Relaxed crystal structures

Mn2Pt5Al (P4/mmm), relaxed in r2SCAN:
{"group": "P4/mmm", "cell": {"a": 3.966, "c": 7.5}, "sites": [["Mn", "1a", 0, 0, 0], ["Pt", "1c", 0.5, 0.5, 0], ["Pt", "4i", 0, 0.5, 0.2656], ["Al", "1b", 0, 0, 0.5], ["Mn", "1d", 0.5, 0.5, 0.5]]}
